Relaxed structures from a DFT study of interstitial H near the interface of nitrided SiO2 on the polar faces of 4H-SiC

They can include metastable forms and reference structures, such as a clean host or a free molecule. Learned potentials proposed many of the starting structures, and made any amorphous part.

A periodic cell (C166H7N26O124Si244, charge -1), relaxed in HSE06:
567
Lattice="10.6704 11.089 0 -11.524 11.089 0 -0.4669 -0.38 26.8402" pbc="T T T"
C -3.537 11.787 0.569
C 7.563 11.793 0.566
C 3.308 7.287 0.737
C 0.208 7.945 0.706
C 1.609 13.141 0.734
C -9.486 13.158 0.722
C 2.853 18.375 0.704
C -0.249 19.028 0.68
C -0.965 2.941 0.827
C -4.765 6.516 0.768
C -1.394 14.022 0.825
C 1.219 5.064 0.897
N -2.724 8.786 0.917
N 8.367 8.794 0.927
N -5.694 9.567 0.896
N 5.408 9.559 0.922
N -0.55 10.967 0.929
N 10.544 10.97 0.926
C 0.779 16.147 0.888
C -5.202 17.658 0.937
N -1.849 5.823 1.035
N 2.456 10.243 0.974
N -8.648 10.251 0.962
N -6.515 12.474 0.953
N 4.583 12.46 0.96
N -4.425 14.705 1.025
N 6.668 14.697 1.003
N -7.324 15.39 1
N 3.765 15.37 1.002
N -2.291 16.911 1.04
Si 5.066 7.814 1.347
Si -6.077 7.855 1.301
Si -1.048 9.286 1.322
Si -3.996 10.01 1.281
Si 7.098 10 1.285
Si -1.794 12.222 1.333
Si 9.303 12.222 1.332
Si 1.551 19.637 1.333
Si -1.495 20.372 1.322
Si 0.771 3.337 1.445
Si -3.052 7.076 1.423
Si 2.007 8.541 1.356
Si 4.149 10.742 1.401
Si -6.959 10.767 1.386
Si -9.947 11.418 1.375
Si 1.157 11.405 1.386
Si -4.841 13.012 1.378
Si 6.256 12.988 1.377
Si -7.752 13.701 1.383
Si 3.336 13.67 1.39
Si 0.337 14.417 1.443
Si -5.663 15.944 1.44
Si 2.511 16.602 1.446
Si -3.54 18.157 1.428
Si -2.321 4.136 1.458
Si 2.957 5.522 1.455
Si -0.157 6.25 1.492
Si -2.757 15.23 1.455
Si 5.413 15.865 1.46
Si -0.612 17.337 1.483
C -6.108 7.774 3.214
C -0.975 9.239 3.232
C -3.971 10.03 3.206
C 7.128 10.032 3.216
C -1.842 12.222 3.235
C 9.257 12.224 3.235
C 1.56 19.587 3.235
C -1.397 20.331 3.233
C 0.748 3.335 3.312
C -2.266 4.089 3.323
C 2.883 5.567 3.324
C -0.121 6.289 3.342
C -3.122 7.057 3.297
C 4.97 7.8 3.271
C 1.989 8.5 3.256
C -6.957 10.736 3.269
C 4.137 10.738 3.286
C -9.944 11.473 3.265
C 1.151 11.468 3.274
C -4.815 12.945 3.268
C 6.284 12.945 3.267
C -7.81 13.685 3.279
C 3.285 13.682 3.283
C 0.319 14.422 3.311
C -2.691 15.179 3.325
C -5.673 15.913 3.333
C 5.428 15.918 3.324
C 2.454 16.654 3.312
C -0.547 17.38 3.337
C -3.525 18.158 3.325
Si 0.3 1.607 3.897
Si 2.457 3.835 3.928
Si -0.548 4.562 3.937
Si -3.542 5.329 3.936
Si 4.589 6.073 3.929
Si 1.593 6.789 3.927
Si -1.41 7.539 3.92
Si -4.402 8.3 3.872
Si 6.695 8.294 3.885
Si -7.394 9.008 3.87
Si 3.704 9.011 3.904
Si 0.72 9.738 3.89
Si -2.262 10.488 3.861
Si 8.835 10.486 3.863
Si -5.249 11.234 3.893
Si 5.848 11.227 3.9
Si -8.237 11.966 3.902
Si 2.859 11.96 3.912
Si -0.129 12.695 3.899
Si -3.119 13.447 3.904
Si 7.98 13.441 3.906
Si -6.096 14.19 3.914
Si 4.999 14.178 3.914
Si 2.025 14.919 3.926
Si -0.98 15.654 3.935
Si -3.972 16.429 3.935
Si 4.153 17.153 3.917
Si 1.159 17.878 3.916
Si -1.835 18.631 3.929
Si 0.293 20.832 3.882
C 0.299 1.609 5.789
C 2.447 3.836 5.812
C -0.549 4.57 5.816
C -3.541 5.326 5.816
C 4.578 6.066 5.818
C 1.586 6.794 5.816
C -1.412 7.539 5.806
C -4.405 8.284 5.78
C 6.695 8.287 5.796
C -7.389 9.005 5.779
C 3.701 9.013 5.808
C 0.723 9.738 5.788
C -2.264 10.481 5.766
C 8.836 10.482 5.77
C -5.25 11.227 5.793
C 5.847 11.229 5.802
C -8.235 11.965 5.797
C 2.861 11.967 5.805
C -0.128 12.698 5.79
C -3.113 13.441 5.798
C 7.984 13.441 5.798
C -6.093 14.182 5.806
C 5.005 14.184 5.802
C 2.02 14.926 5.809
C -0.974 15.661 5.815
C -3.967 16.416 5.821
C 4.153 17.154 5.803
C 1.161 17.882 5.807
C -1.83 18.631 5.816
C 0.301 20.829 5.781
Si 0.737 3.336 6.414
Si -2.264 4.085 6.412
Si 2.877 5.566 6.424
Si -0.128 6.306 6.417
Si -3.12 7.052 6.423
Si -6.105 7.786 6.419
Si 4.992 7.788 6.429
Si 2.004 8.517 6.437
Si -0.982 9.26 6.417
Si -3.97 10 6.41
Si 7.128 10 6.417
Si -6.958 10.731 6.413
Si 4.138 10.733 6.428
Si -9.942 11.461 6.401
Si 1.152 11.461 6.405
Si -1.836 12.201 6.398
Si 9.263 12.199 6.4
Si 6.279 12.949 6.425
Si -4.819 12.951 6.421
Si -7.795 13.691 6.416
Si 3.3 13.692 6.418
Si 0.308 14.426 6.413
Si -2.692 15.177 6.41
Si -5.672 15.915 6.428
Si 5.424 15.914 6.426
Si 2.448 16.655 6.418
Si -0.554 17.396 6.417
Si -3.544 18.142 6.425
Si 1.58 19.604 6.423
Si -1.405 20.35 6.418
C -1.408 1.106 8.28
C 0.735 3.339 8.297
C -2.271 4.091 8.285
C -5.249 4.824 8.315
C 2.877 5.565 8.303
C -0.135 6.311 8.293
C -3.117 7.047 8.316
C -6.105 7.779 8.311
C 4.992 7.781 8.322
C -9.092 8.513 8.323
C 2.003 8.513 8.334
C -0.979 9.262 8.312
C -3.971 9.996 8.304
C 7.127 9.998 8.312
C -6.958 10.728 8.312
C 4.139 10.731 8.324
C -9.94 11.456 8.282
C 1.157 11.455 8.286
C -1.834 12.194 8.278
C -4.817 12.952 8.311
C 6.279 12.954 8.315
C -7.791 13.694 8.296
C 3.307 13.695 8.297
C 0.31 14.427 8.296
C -2.696 15.179 8.284
C -5.676 15.912 8.318
C 2.452 16.653 8.297
C -0.558 17.399 8.293
C -3.542 18.136 8.321
C -1.404 20.353 8.313
Si -1.005 2.839 8.866
Si -3.966 3.595 8.937
Si 1.163 5.099 8.891
Si -1.83 5.807 8.933
Si -4.825 6.549 8.943
Si -2.685 8.774 8.939
Si -5.677 9.497 8.943
Si -11.64 10.986 8.935
Si -0.543 10.985 8.935
Si -3.537 11.72 8.932
Si 7.56 11.72 8.937
Si -6.526 12.457 8.936
Si 4.571 12.458 8.943
Si -9.489 13.169 8.885
Si 1.609 13.169 8.887
Si -1.431 13.928 8.864
Si -4.392 14.684 8.935
Si -7.379 15.419 8.949
Si 3.718 15.418 8.948
Si 0.738 16.187 8.889
Si -2.256 16.895 8.932
Si -5.251 17.638 8.946
Si -3.111 19.863 8.942
Si -7.809 7.281 8.953
Si 3.288 7.281 8.961
Si 0.291 8.023 8.955
Si 5.421 9.497 8.951
Si -8.668 10.237 8.95
Si 2.43 10.237 8.959
Si -0.135 19.113 8.95
C -1.013 2.837 10.715
C -9.479 13.158 10.745
C 1.621 13.157 10.748
C -1.438 13.925 10.713
C 0.741 16.198 10.749
C -3.958 3.6 10.832
C 1.165 5.111 10.752
C -1.825 5.803 10.835
C -4.821 6.546 10.838
C -2.681 8.781 10.831
C -5.682 9.484 10.842
C -11.633 10.995 10.839
C -0.535 10.994 10.84
C -3.534 11.723 10.828
C 7.562 11.725 10.834
C -6.531 12.456 10.829
C 4.567 12.458 10.838
C -4.384 14.688 10.829
C -2.251 16.891 10.834
C -5.248 17.636 10.842
C -3.109 19.871 10.836
C -7.816 7.272 10.859
C 3.28 7.272 10.867
C 0.278 8.019 10.863
C 5.414 9.486 10.851
C -8.674 10.231 10.86
C 2.424 10.231 10.869
C -7.377 15.42 10.857
C 3.722 15.419 10.856
C -0.147 19.108 10.859
Si 0.732 3.337 11.139
Si 0.307 14.425 11.138
Si -1.388 1.146 11.434
Si -2.231 4.066 11.436
Si -3.106 7.05 11.432
Si -3.977 10.001 11.447
Si -1.814 12.235 11.432
Si -4.823 12.964 11.432
Si 6.274 12.965 11.44
Si -2.657 15.154 11.433
Si -3.533 18.138 11.433
Si -5.231 4.824 11.477
Si 2.844 5.543 11.488
Si -0.121 6.278 11.488
Si -6.111 7.753 11.487
Si 4.986 7.753 11.493
Si -9.112 8.497 11.478
Si 1.984 8.497 11.485
Si -0.979 9.284 11.473
Si 7.12 10.002 11.454
Si -6.957 10.727 11.451
Si 4.141 10.729 11.461
Si -9.935 11.486 11.496
Si 1.164 11.487 11.501
Si -7.819 13.692 11.454
Si 3.279 13.692 11.46
Si -5.658 15.913 11.475
Si 2.419 16.631 11.485
Si -0.547 17.366 11.483
Si -1.406 20.372 11.473
C 0.733 3.331 12.863
C 0.308 14.419 12.861
C -1.37 1.174 13.333
C -3.097 7.063 13.296
C -3.986 10.01 13.331
C 7.109 10.012 13.34
C -6.959 10.712 13.338
C -1.796 12.262 13.331
C -4.839 12.974 13.3
C 6.257 12.977 13.309
C -2.619 15.139 13.35
C -3.524 18.149 13.297
C -2.193 4.053 13.354
C -5.19 4.834 13.392
C 2.822 5.503 13.424
C -0.129 6.255 13.442
C -6.128 7.722 13.408
C 4.968 7.721 13.415
C -9.128 8.486 13.362
C 1.967 8.487 13.37
C -0.985 9.317 13.382
C 4.137 10.715 13.351
C -7.837 13.704 13.36
C 3.262 13.705 13.368
C -5.617 15.921 13.389
C 2.399 16.592 13.42
C -0.554 17.341 13.434
C -1.412 20.404 13.382
C -9.934 11.507 13.481
C 1.165 11.51 13.488
Si 0.358 1.842 13.885
Si -2.69 2.361 13.921
Si 2.21 3.737 13.876
Si -0.373 4.384 13.892
Si -3.431 5.336 13.918
Si -7.412 8.984 13.915
Si 3.683 8.985 13.924
Si -2.295 10.558 13.939
Si 8.802 10.557 13.942
Si -5.267 11.25 13.927
Si 5.828 11.254 13.943
Si -0.068 12.932 13.885
Si -3.118 13.448 13.917
Si 1.784 14.828 13.876
Si -0.8 15.473 13.887
Si -3.857 16.421 13.916
Si -1.844 18.672 13.948
Si 4.55 5.96 14.048
Si -1.419 7.589 13.953
Si -4.398 8.267 13.96
Si 6.7 8.265 13.965
Si -8.191 11.978 13.982
Si 2.908 11.982 14
Si -6.102 14.216 13.977
Si 4.995 14.22 13.988
Si -6.546 5.962 14.05
Si 1.566 6.736 14.079
Si -10.377 9.744 14.058
Si 0.718 9.748 14.061
Si 1.142 17.823 14.067
C 0.736 3.3 15.175
C 0.308 14.392 15.174
H -4.385 8.265 15.44
H 6.717 8.26 15.445
O -3.137 5.467 15.53
O -7.606 8.943 15.537
O 3.485 8.945 15.545
O -3.554 16.541 15.527
O -2.708 2.196 15.56
O -2.549 10.742 15.574
O 8.547 10.745 15.575
O -7.889 12.053 15.602
O 3.213 12.065 15.623
O -3.139 13.28 15.556
O 4.537 5.661 15.685
N -1.592 7.794 15.666
N -5.222 11.495 15.668
N 5.872 11.509 15.685
N -6.149 14.185 15.736
O 4.12 16.763 15.691
N -2.007 18.864 15.66
N 0.737 9.437 15.806
N 4.947 14.199 15.75
N 1.214 17.885 15.841
N 0.319 20.514 15.802
N 1.63 6.806 15.858
Si -3.607 11.846 16.183
Si 7.493 11.851 16.187
H 0.721 3.272 16.263
Si -8.959 8.435 16.273
Si 2.129 8.448 16.281
Si -6.47 12.543 16.258
Si 4.627 12.561 16.287
H 0.292 14.363 16.262
Si -2.108 6.337 16.425
Si -2.526 17.411 16.422
O -0.739 5.46 16.691
Si -0.617 8.794 16.692
Si -6.516 15.572 16.72
Si 4.588 15.589 16.733
O -1.155 16.536 16.693
Si -1.028 19.856 16.685
Si 0.607 6.272 17.171
Si 0.203 17.34 17.157
O -4.973 5.19 17.705
O -2.878 6.784 17.743
O 0.027 7.698 17.713
O -5.413 16.268 17.69
O -3.311 17.868 17.727
O -0.376 18.765 17.706
O -8.498 8.424 17.798
O 2.586 8.454 17.806
O -1.293 9.723 17.83
O -3.624 11.963 17.762
O 7.488 11.965 17.765
O -7.601 14.991 17.819
O 3.509 15.022 17.846
O -1.727 20.771 17.815
O -6.64 12.563 17.864
O 4.469 12.606 17.901
Si -4.225 6.367 18.517
Si -4.648 17.429 18.508
O 1.145 5.679 18.603
O 0.789 16.735 18.566
O -5.144 7.69 18.682
O 5.967 7.665 18.714
Si -7.537 13.631 18.71
O 0.252 0.656 18.833
Si 3.577 13.676 18.76
O -0.142 11.771 18.863
O -9.027 13.056 18.931
O 2.092 13.092 18.985
Si -1.075 10.492 19.232
Si -1.515 21.543 19.212
Si -8.638 8.845 19.334
Si 2.471 8.875 19.345
O -5.07 10.345 19.313
O 6.008 10.342 19.284
O -9.058 10.404 19.348
Si -3.904 11.477 19.268
Si 7.193 11.455 19.26
O 2.083 10.442 19.375
Si -9.821 11.818 19.554
Si 1.304 11.843 19.596
Si -5.57 8.849 19.733
Si 5.538 8.844 19.74
O -2.526 10.841 19.769
O 8.553 10.775 19.75
O -3.667 5.844 19.932
O -4.067 16.853 19.89
Si 0.663 6.416 20.011
O -7.161 8.789 19.972
O 3.947 8.773 19.979
O -1.348 17.189 19.988
Si 0.278 17.427 19.986
O -0.974 6.244 20.105
O 1.414 7.873 20.061
O -4.111 12.816 20.141
O 7.011 12.793 20.14
O 1.007 18.9 20.059
O -6.863 13.781 20.152
O 4.214 13.864 20.223
O -0.377 9.839 20.579
O -0.808 20.901 20.56
Si -2.297 5.517 20.73
Si -2.691 16.589 20.698
O -2.178 3.888 20.775
O -2.661 14.972 20.94
O -4.893 8.459 21.136
O 6.24 8.514 21.145
O -10.107 11.948 21.154
O 1.017 11.952 21.198
Si -3.161 2.713 21.313
O 1.167 5.73 21.382
Si -3.666 13.774 21.381
O 0.745 16.744 21.384
Si -6.458 13.556 21.693
Si 4.717 13.688 21.746
Si -10.893 10.682 21.825
Si 0.218 10.685 21.858
O -5.076 14.38 21.936
O 6.134 14.464 21.877
O 7.568 10.548 22.131
O -6.077 12.04 22.14
O -2.801 17.369 22.089
O -2.525 6.043 22.23
O -3.464 10.381 22.162
O 5.026 12.155 22.183
O -2.399 1.905 22.494
Si -4.466 9.173 22.503
Si 6.661 9.271 22.492
O -2.924 12.894 22.521
O -7.753 13.917 22.568
O -0.577 0.064 22.759
O -9.844 9.924 22.799
O 1.254 9.9 22.827
O -0.995 11.164 22.786
O 3.58 14.203 22.753
Si 1.27 5.756 22.99
Si -2.559 11.397 23.019
Si 8.549 11.478 23
Si 0.849 16.841 22.994
O -5.177 17.037 23.127
O -5.735 9.753 23.305
O 5.372 9.807 23.296
Si -3.75 17.779 23.313
O 1.681 4.252 23.379
O -3.72 8.105 23.404
O 7.533 8.28 23.374
Si -3.359 6.552 23.496
O 2.379 6.806 23.5
O 1.412 15.427 23.502
O 1.899 17.977 23.452
Si -6.221 11.264 23.556
Si 4.876 11.315 23.561
O -4.708 5.681 23.693
Si 3.06 3.556 23.815
O -0.093 6.137 23.761
O -0.525 17.165 23.759
O -7.776 11.247 23.904
O 3.314 11.272 23.873
Si 2.756 14.729 24.028
O 4.119 4.675 24.22
Si -9.072 10.343 24.169
Si 2.075 10.298 24.18
Si 5.362 5.686 24.396
O -2.91 11.06 24.579
O 8.196 11.144 24.559
O 4.682 7.153 24.698
O -6.537 7.297 24.686
O -2.941 17.532 24.677
Si -5.821 5.849 24.841
O -2.46 6.499 24.816
Si 3.094 7.425 24.81
Si -8.133 7.496 24.796
O -5.371 11.928 24.781
O 5.715 11.966 24.804
O 3.754 15.755 24.781
O -8.583 9.021 24.931
O 2.665 8.979 24.878
O -8.917 13.644 25.01
Si -0.963 6.047 25.12
O -10.01 11.228 25.13
O 2.216 13.6 25.053
Si -1.459 17.108 25.084
O -0.068 2.144 25.234
O 1.135 11.175 25.163
O -0.468 13.217 25.242
O -2.829 2.382 25.381
O -3.228 13.41 25.364
O -1.093 4.467 25.494
Si -3.917 11.928 25.53
Si 7.178 11.966 25.534
O -1.552 15.534 25.488
O -5.206 16.152 25.492
Si 1.423 1.662 25.682
Si 1.014 12.708 25.695
Si -1.783 13.975 25.847
Si -1.36 2.913 25.852
O 2.096 17.783 26.142
O -0.816 18.22 26.124
O -5.007 5.868 26.228
O 2.595 6.687 26.169
O -0.3 7.142 26.151
H -5.306 16.68 26.356
H 0.8 4.694 26.648
H 0.348 15.776 26.638
